Relaxed structures: amorphous Zn45Sn25Ga18Hf12 oxide

A learned potential made each cell by melting and quenching, and DFT then relaxed it at 0 K.

A cell of the glass, with its volume free (Ga8Hf5O60Sn10Zn18), relaxed in r2SCAN+rVV10:
101
Lattice="10.7833 0 0 0 10.7833 0 0 0 10.7833" pbc="T T T"
Zn 6.497 2.397 0.075
Ga 4.145 4.696 0.105
Sn 0.357 6.095 0.244
Sn 3.273 8.128 0.369
Zn 9.154 9.261 0.591
O 2.891 10.138 0.738
O 3.756 2.971 0.936
Zn 4.773 10.78 0.921
O 10.473 3.333 1.019
Sn 1.104 0.028 1.108
O 1.84 5.041 1.127
O 5.045 8.683 1.22
O 7.393 5.915 1.61
Sn 1.911 3.046 1.666
O 7.157 2.918 1.873
O 10.273 6.758 1.878
O 4.532 5.342 1.988
O 10.752 9.447 2.014
Ga 8.995 3.061 2.134
O 8.157 8.645 2.128
O 6.208 0.215 2.166
O 2.432 7.545 2.154
Zn 6.155 4.477 2.486
O 1.353 1.341 2.603
O 9.237 1.334 2.789
Hf 6.225 9.073 2.763
Sn 2.882 5.749 2.99
Ga 0.69 7.896 3.024
Hf 8.515 6.616 3.122
O 9.101 4.512 3.271
Zn 7.207 1.331 3.359
Zn 9.239 9.907 3.388
O 2.271 3.859 3.503
O 6.654 7.299 3.862
Zn 0.027 1.486 4.048
O 9.831 7.951 4.139
O 1.265 6.266 4.16
O 1.684 9.065 4.194
O 4.849 9.465 4.178
O 6.454 4.476 4.445
O 7.434 10.285 4.462
O 3.875 6.739 4.65
Ga 3.407 8.612 4.753
Sn 8.514 3.934 5.149
Zn 1.113 4.184 5.1
O 10.135 10.648 5.051
O 7.594 2.132 5.159
O 8.427 5.998 5.192
O 10.353 2.998 5.263
O 4.654 1.505 5.377
Sn 5.787 6.192 5.371
Zn 5.532 10.571 5.603
O 1.51 1.161 5.663
Zn 5.784 2.991 5.919
Sn 1.092 9.956 5.948
Zn 1.918 6.569 5.963
Ga 8.399 10.76 5.988
Hf 9.772 7.281 6.083
Ga 3.121 1.822 6.3
O 0.083 5.499 6.436
O 3.089 9.545 6.353
O 2.471 3.573 6.461
O 5.103 4.744 6.633
O 8.863 9.02 6.689
O 0.779 8.057 6.778
Zn 0.109 1.918 6.913
O 5.94 7.464 6.897
O 8.456 3.976 7.244
O 6.541 10.175 7.298
O 9.086 0.977 7.453
O 3.03 6.411 7.492
Ga 3.514 4.603 7.606
O 6.197 2.327 7.748
O 8.819 6.757 7.824
O 0.812 10.593 7.902
O 3.488 1.145 8.039
Hf 7.439 8.375 8.039
Ga 7.938 2.356 8.058
Sn 9.944 5.01 8.183
Zn 5.47 0.664 8.338
Zn 2.771 10.177 8.286
O 10.732 3.082 8.483
Zn 4.642 7.205 8.494
Zn 1.737 7.422 8.623
Zn 9.921 10.161 8.665
O 0.778 5.692 9.133
O 3.503 8.709 9.169
O 3.459 3.934 9.271
O 6.512 7.265 9.495
O 8.602 9.127 9.558
Zn 3.447 2.086 9.831
O 8.309 2.309 9.905
O 9.199 5.301 10.147
O 5.231 1.086 10.215
Hf 10.301 2.184 10.179
O 3.916 6.44 10.278
O 5.995 4.297 10.422
Sn 7.27 5.768 10.463
O 1.226 7.887 10.502
O 10.268 0.183 10.625
O 1.551 1.778 10.734

A cell of the glass, with its volume free (Ga6Hf5O57Sn10Zn18), relaxed in r2SCAN+rVV10:
96
Lattice="10.6423 0 0 0 10.6423 0 0 0 10.6423" pbc="T T T"
O 8.329 10.182 -0.001
Sn 5.421 1.958 0.066
Zn 2.56 5.682 0.076
Zn 10.037 5.761 0.211
O 1.485 2.676 0.326
Ga 7.977 3.458 0.648
O 4.327 6.643 0.609
Ga 6.787 9.279 0.571
O 0.96 6.735 0.688
O 7.97 5.371 0.784
O 0.636 10.134 0.942
Ga 3.814 8.359 1.061
Zn 9.515 0.34 1.228
O 4.039 1.594 1.517
O 9.05 2.249 1.637
O 6.248 3.065 1.608
Zn 0.06 3.296 1.664
O 5.223 9.295 1.676
Ga 2.706 2.915 1.843
O 2.502 4.772 1.753
Zn 7.497 6.602 2.131
O 7.607 8.457 2.152
O 6.848 0.509 2.513
O 10.336 5.088 2.489
Ga 1.294 6.135 2.46
O 2.721 8.257 2.554
Sn 1.106 9.522 2.741
O 1.277 2.427 2.911
Sn 5.438 1.852 3.189
O 10.011 0.243 3.289
Zn 8.321 1.616 3.311
O 0.226 7.823 3.381
O 3.969 3.187 3.537
Hf 6.275 9.38 3.479
O 7.566 5.532 3.733
Ga 9.322 4.928 3.993
O 1.886 0.091 4.061
O 2.093 6.031 4.231
O 5.558 7.587 4.167
Zn 3.643 7.359 4.328
O 4.909 0.165 4.426
O 9.439 3.103 4.434
Hf 0.644 1.737 4.625
O 6.904 2.062 4.678
Zn 9.294 9.925 4.799
Sn 3.249 4.242 5.038
O 7.517 9.495 5.026
O 1.433 3.547 5.34
Sn 6.399 6.056 5.298
Sn 0.697 7.351 5.294
O 9.89 5.905 5.444
O 4.436 5.734 5.538
Zn 3.161 10.315 5.467
O 2.607 8.353 5.763
O 9.636 1.06 5.964
O 10.59 9.1 5.956
Sn 8.314 2.741 6.146
Zn 5.854 0.728 6.196
O 1.592 1.076 6.347
O 7.111 4.413 6.303
O 4.142 3.127 6.494
O 7.416 6.954 6.733
Zn 0.666 4.567 6.821
Zn 7.568 8.79 6.866
O 1.152 6.464 7.048
O 4.012 0.321 7.17
Zn 8.748 5.579 7.219
O 6.999 1.951 7.413
O 9.599 3.763 7.404
Hf 0.142 0.018 7.454
O 6.51 10.135 7.644
Sn 3.004 1.995 7.738
Zn 5.749 3.612 7.774
Sn 2.565 7.685 7.776
O 4.549 8.001 7.807
O 9.025 9.608 8.021
O 1.701 3.528 8.157
O 1.107 8.958 8.449
Zn 4.791 9.837 8.635
O 9.705 1.267 8.747
Zn 10.001 8.106 8.703
Hf 7.751 0.521 8.918
O 1.574 0.931 8.853
O 6.098 5.187 8.923
O 3.07 6.092 8.924
O 9.39 6.402 8.984
O 4.419 2.602 9.124
Hf 0.34 2.734 9.354
Sn 4.971 6.744 9.355
Zn 7.616 6.174 9.674
O 7.279 2.369 9.941
O 6.591 7.861 9.951
O 3.401 9.085 10.033
O 5.883 0.104 10.073
Zn 1.817 10.117 10.105
O 9.744 3.897 10.394

A cell of the glass, with its volume free (Ga8Hf5O60Sn10Zn18), relaxed in r2SCAN+rVV10:
101
Lattice="10.7054 0 0 0 10.7054 0 0 0 10.7054" pbc="T T T"
Ga 4.968 1.768 0.003
Zn 5.376 9.576 0.05
O 9.801 7.686 0.19
Zn 7.937 0.873 0.314
O 1.809 9.895 0.263
O 8.069 3.886 0.384
Ga 2.975 6.995 0.392
Hf 9.966 3.582 0.561
Zn 6.374 4.768 0.646
O 3.336 5.246 0.822
O 4.263 8.229 0.894
Zn 7.729 8.195 0.954
O 5.363 3.158 1.242
O 4.707 0.366 1.307
O 2.632 2.913 1.622
O 10.116 2.098 1.806
O 10.54 5.056 1.818
O 1.677 7.495 1.804
Zn 2.849 9.521 1.916
Sn 10.406 7.113 2.106
O 7.501 1.003 2.159
O 5.669 5.617 2.303
Zn 1.207 1.9 2.379
Sn 4.132 4.101 2.495
O 8.393 6.954 2.527
O 6.559 9.041 2.462
Zn 5.224 7.541 2.567
O 10.017 9.069 2.625
Ga 5.98 0.145 2.667
O 1.978 0.363 3.331
Zn 8.602 2.092 3.264
Zn 7.409 5.431 3.262
Zn 8.255 8.792 3.429
O 3.541 8.394 3.5
Ga 10.564 4.574 3.74
Zn 2.274 6.922 3.653
O 8.75 4.03 3.789
O 0.909 3.079 3.947
Zn 0.277 10.093 3.888
O 4.482 2.673 4.04
O 3.436 5.355 3.959
O 0.392 6.36 3.982
O 4.927 10.645 4.204
O 9.772 1.015 4.631
Sn 3.335 1.154 4.65
O 5.769 7.425 4.699
O 6.314 4.618 4.776
O 7.191 1.456 4.872
O 0.672 8.758 5.264
Hf 4.364 8.94 5.283
O 8.256 9.264 5.282
Sn 4.74 5.724 5.492
O 8.571 6.533 5.615
Sn 0.247 2.309 5.702
Hf 5.98 2.81 5.674
Zn 10.393 7.159 5.687
Ga 8.348 0.336 5.791
Zn 8.36 4.621 5.787
O 10.409 4.353 5.881
O 2.978 10.288 5.897
O 2.245 2.227 6.028
O 3.407 7.203 6.172
Sn 7.207 7.826 6.266
O 4.487 4.072 6.613
Ga 1.354 9.746 6.615
O 0.118 0.383 6.818
O 4.775 1.594 6.838
O 5.748 9.197 6.762
O 7.484 3.34 6.989
O 6.038 6.301 6.989
O 0.433 6.607 7.45
O 7.874 0.35 7.579
O 10.391 2.696 7.642
Sn 3.286 2.824 7.702
Zn 5.852 0.215 7.835
Sn 0.227 4.637 7.938
O 2.245 4.68 7.877
Hf 2.408 6.938 7.97
O 2.072 8.957 8.099
O 7.784 7.759 8.269
O 1.983 1.341 8.726
Sn 0.017 1.043 8.751
Zn 8.293 9.6 8.817
Sn 5.975 6.495 8.937
Hf 7.689 3.269 9.008
O 9.225 4.849 8.962
O 4.061 6.853 9.177
O 6.201 4.556 9.273
O 10.21 9.871 9.256
O 4.676 0.066 9.378
Zn 2.835 10.379 9.366
O 3.837 2.932 9.641
Zn 8.848 6.62 9.58
O 6.6 1.794 9.776
O 9.309 1.913 9.9
O 1.577 7.119 9.868
O 0.84 3.842 9.979
Ga 0.587 8.704 10.254
O 7.345 9.734 10.509
O 7.021 6.69 10.615
Ga 2.544 3.79 10.681

A cell of the glass, with its volume free (Ga8Hf5O61Sn10Zn19), relaxed in r2SCAN+rVV10:
103
Lattice="10.907 0 0 0 10.907 0 0 0 10.907" pbc="T T T"
Zn 2.014 2.447 0.059
Ga 2.936 5.833 0.08
O 7.844 5.723 0.186
Ga 4.99 1.188 0.255
Sn 6.169 4.587 0.349
O 2.01 4.395 0.666
O 2.328 7.468 0.695
O 4.716 9.851 0.659
O 4.689 5.909 0.783
O 9.429 10.817 0.761
Ga 7.711 7.46 0.949
O 9.551 8.008 0.859
Ga 9.756 2.693 0.965
O 3.37 1.574 1.092
Ga 7.712 0.413 1.52
O 0.593 2.258 1.496
O 9.987 4.481 1.559
Zn 10.049 6.383 1.837
Ga 10.167 9.593 1.872
O 5.895 1.103 1.984
O 8.442 2.074 2.18
O 6.134 4.357 2.304
Sn 0.914 4.121 2.379
O 6.846 7.126 2.493
O 7.177 9.822 2.595
Sn 5.18 9.924 2.581
Sn 2.254 7.525 2.728
O 0.821 8.985 2.677
O 0.805 6.099 2.843
Sn 5.144 6.167 2.798
Zn 2.776 1.49 2.882
O 4.268 8.087 2.863
Zn 6.219 2.636 3.193
O 3.265 5.749 3.286
O 2.209 3.358 3.622
O 9.544 7.24 3.593
O 9.609 10.015 3.6
O 4.006 10.718 3.913
Zn 9.049 2.5 4.03
Zn 7.728 7.356 4.194
O 4.613 2.727 4.282
O 10.574 3.665 4.296
Zn 7.756 10.207 4.544
O 2.045 1.012 4.622
Hf 10.633 8.62 4.647
Zn 10.104 5.501 4.743
O 1.973 8.232 4.681
Sn 3.516 4.333 4.819
O 5.31 5.467 4.765
O 7.28 3.173 4.897
O 6.647 8.546 5.246
Zn 2.268 10.135 5.216
O 6.125 0.421 5.337
O 8.815 0.996 5.316
Zn 0.951 2.447 5.349
O 8.311 5.908 5.442
Hf 4.158 1.222 5.583
O 0.032 6.872 5.894
Sn 6.761 4.894 6.036
O 9.058 9.155 6.037
O 2.314 5.313 6.112
O 2.833 2.855 6.28
O 0.613 9.777 6.291
Sn 7.201 1.742 6.446
Sn 2.014 7.244 6.427
Zn 5.13 9.302 6.369
O 3.948 7.637 6.745
O 3.549 10.55 6.76
Hf 9.888 0.066 6.881
Ga 7.692 8.143 6.896
O 0.053 1.766 7.016
O 5.304 1.995 7.215
O 4.619 4.591 7.291
O 6.575 6.587 7.314
O 7.336 3.628 7.534
Zn 10.553 6.319 7.819
O 6.551 9.342 7.815
O 8.25 0.858 7.878
Hf 2.386 4.055 7.898
O 0.43 4.545 8.083
O 1.238 7.488 8.235
Sn 4.719 6.518 8.252
O 8.968 7.306 8.312
Zn 10.469 2.875 8.52
Ga 5.645 3.393 8.458
Zn 0.915 9.35 8.5
Zn 3.031 0.566 8.591
O 10.004 10.105 8.78
O 2.364 2.43 9.05
O 3.122 5.54 9.161
Zn 7.662 6.215 9.164
O 5.965 5.211 9.35
O 4.742 0.448 9.446
O 4.584 8.09 9.496
Hf 5.885 9.697 9.661
O 2.052 10.22 9.678
Zn 8.778 0.645 9.778
Zn 9.217 8.694 9.795
O 9.497 2.452 10.074
O 5.634 2.878 10.328
O 7.321 8.358 10.333
Zn 3.122 8.987 10.633
O 7.036 0.253 10.661

A cell of the glass, with its volume free (Ga6Hf5O60Sn11Zn19), relaxed in r2SCAN+rVV10:
101
Lattice="10.6672 0 0 0 10.6672 0 0 0 10.6672" pbc="T T T"
O 4.162 10.335 0.008
Sn 3.38 6.249 0.174
O 2.629 8.126 0.162
O 6.742 1.159 0.59
O 10.091 3.974 0.841
O 9.264 8.764 0.795
Zn 3.305 3.431 0.936
Zn 8.569 5.497 0.859
Ga 5.978 7.869 0.905
O 1.18 10.055 0.856
O 9.594 1.015 1.09
Hf 0.591 8.001 1.139
Zn 8.102 10.46 1.162
O 5.067 3.16 1.44
O 7.484 3.945 1.426
O 1.764 6.17 1.475
Hf 3.105 9.913 1.792
O 4.295 5.789 1.908
O 9.912 6.508 1.93
O 7.145 6.871 1.904
O 1.824 3.359 2.027
Zn 9.008 2.664 2.058
O 4.636 8.367 2.157
Zn 5.712 1.516 2.269
Hf 0.476 4.823 2.53
Zn 5.973 4.846 2.456
Zn 0.024 0.158 2.603
Ga 8.565 7.936 2.631
O 2.066 8.457 2.685
O 4.46 0.22 2.935
O 7.586 9.591 2.851
O 10.281 8.87 3.088
O 1.898 0.316 3.28
Hf 3.173 6.902 3.311
Zn 2.273 2.152 3.46
O 9.485 4.105 3.498
Zn 5.732 9.416 3.484
O 9.573 1.414 3.663
O 6.622 1.459 3.994
O 1.136 6.354 4.02
O 6.442 5.083 4.28
Zn 8.145 0.197 4.4
O 1.173 3.499 4.55
O 8.689 7.247 4.505
O 3.754 2.647 4.649
Zn 8.311 5.279 4.665
O 3.688 5.541 4.724
Sn 10.643 7.855 4.824
O 3.634 8.199 4.919
Zn 2.473 10.003 4.88
Sn 9.997 2.733 5.129
Sn 5.194 1.44 5.335
O 6.354 9.36 5.318
Sn 2.728 4.003 5.767
Ga 5.484 5.495 5.771
O 1.188 9.016 5.926
O 9.053 9.901 5.885
O 3.958 0.01 5.957
O 8.342 1.973 6.149
O 9.313 4.361 6.103
Zn 7.891 8.355 6.124
Ga 4.885 8.986 6.328
O 0.25 1.388 6.354
Zn 3.055 6.834 6.45
O 1.695 5.401 6.797
O 10.147 7.334 6.809
O 5.791 2.45 6.897
O 4.28 4.656 6.949
O 6.993 5.288 6.947
O 5.1 7.126 6.877
Zn 7.616 3.441 7.231
Zn 10.339 5.477 7.209
Hf 9.152 0.605 7.378
O 2.724 2.82 7.616
Zn 1.511 1.353 7.795
Sn 0.69 8.531 7.926
O 7.489 7.98 7.979
Ga 4.613 3.248 8.134
O 2.543 7.675 8.144
O 4.955 9.614 8.189
O 7.501 0.421 8.432
Sn 6.352 6.341 8.528
Zn 1.813 4.42 8.559
O 1.788 10.232 8.568
O 9.812 9.694 8.663
O 10.651 4.625 8.862
O 10.477 1.691 8.985
O 8.052 3.217 9.234
Sn 3.346 9.165 9.243
O 5.618 4.557 9.311
O 5.039 2.011 9.48
Sn 5.947 0.152 9.579
Sn 8.692 8.202 9.602
O 0.101 7.603 9.731
Ga 9.838 3.292 9.772
O 7.891 6.361 9.925
O 3.027 4.52 10.007
O 5.025 7.189 10.024
Zn 0.026 0.285 10.28
Sn 6.481 3.136 10.52
O 6.876 9.183 10.538

A cell of the glass, with its volume free (Ga8Hf5O60Sn10Zn18), relaxed in r2SCAN+rVV10:
101
Lattice="10.7687 0 0 0 10.7687 0 0 0 10.7687" pbc="T T T"
O 0.75 9.308 0.169
O 0.405 4.916 0.466
O 8.949 6.367 0.649
Zn 6.761 0.563 0.826
O 2.736 3.38 0.827
O 8.915 3.467 0.864
Ga 7.14 3.987 0.878
Sn 2.398 5.321 0.94
O 3.475 9.023 1.019
Ga 3.902 0.034 1.307
O 1.341 7.072 1.337
Zn 4.968 7.793 1.3
O 2.284 0.915 1.415
O 6.94 7.921 1.42
O 6.438 2.416 1.54
Ga 1.773 8.885 1.634
O 9.322 0.255 1.811
O 4.17 5.919 1.762
Ga 9.25 2.063 2.029
Zn 10.729 4.513 2.335
O 6.861 5.129 2.317
Sn 8.17 6.833 2.613
Hf 2.49 2.52 2.692
O 0.132 2.498 2.829
O 6.695 10.764 2.774
O 9.478 8.358 2.934
O 4.201 0.325 3.131
O 1.861 4.519 3.072
O 4.358 3.114 3.17
O 9.422 5.382 3.318
O 4.915 8.13 3.27
O 1.385 9.574 3.275
Zn 8.476 10.061 3.346
Sn 5.127 4.998 3.364
Sn 6.165 1.975 3.547
O 8.266 2.406 3.641
Zn 3.295 7.596 4.009
O 1.541 7.113 4.32
Hf 5.455 9.758 4.251
Zn 2.625 10.69 4.321
O 7.299 6.473 4.427
Sn 0.099 8.492 4.425
O 1.945 1.679 4.48
O 6.28 3.807 4.624
Hf 8.239 4.417 4.645
Sn 10.695 1.76 4.766
O 4.045 5.811 4.822
O 9.98 10.563 4.787
Zn 1.643 5.274 4.908
O 7.295 9.227 4.944
O 5.77 0.892 5.187
O 9.919 3.472 5.418
O 3.591 9.35 5.358
O 9.698 7.302 5.546
Hf 7.778 7.509 6.276
Zn 7.101 10.737 6.34
O 0.835 8.991 6.422
O 8.061 5.214 6.481
Ga 4.612 6.357 6.509
O 0.508 1.312 6.648
O 0.823 5.33 6.646
O 5.72 7.827 6.633
Ga 2.654 8.658 6.839
O 8.546 1.074 6.967
Sn 10.028 10.479 7.007
Zn 10.738 7.097 7.141
O 3.004 3.771 7.214
O 2.966 6.845 7.176
O 8.637 9.061 7.232
Zn 10.281 3.952 7.258
Zn 4.73 3.333 7.547
Zn 1.832 2.268 7.647
O 5.367 5.276 7.788
O 5.971 10.628 7.985
O 6.397 2.906 8.201
Ga 1.987 5.236 8.198
Sn 7.331 4.729 8.302
Zn 5.309 8.827 8.32
O 7.842 6.751 8.416
O 3.338 9.374 8.377
Zn 7.39 1.301 8.533
O 0.905 3.677 8.813
O 9.066 3.886 8.788
O 0.017 10.471 8.815
Zn 4.442 0.502 8.91
O 0.552 6.759 8.907
O 2.663 1.148 9.028
Zn 1.831 10.057 9.34
Zn 4.837 5.918 9.63
O 2.996 5.619 9.795
O 5.56 7.731 9.922
O 8.026 0.597 10.159
Ga 10.28 3.583 10.179
O 6.613 5.087 10.247
Sn 7.541 7.424 10.295
O 9.126 8.676 10.289
Zn 1.869 2.026 10.531
Hf 9.814 10.684 10.6
O 5.057 0.358 10.749
O 10.691 1.802 10.671
Sn 10.64 7.268 10.676
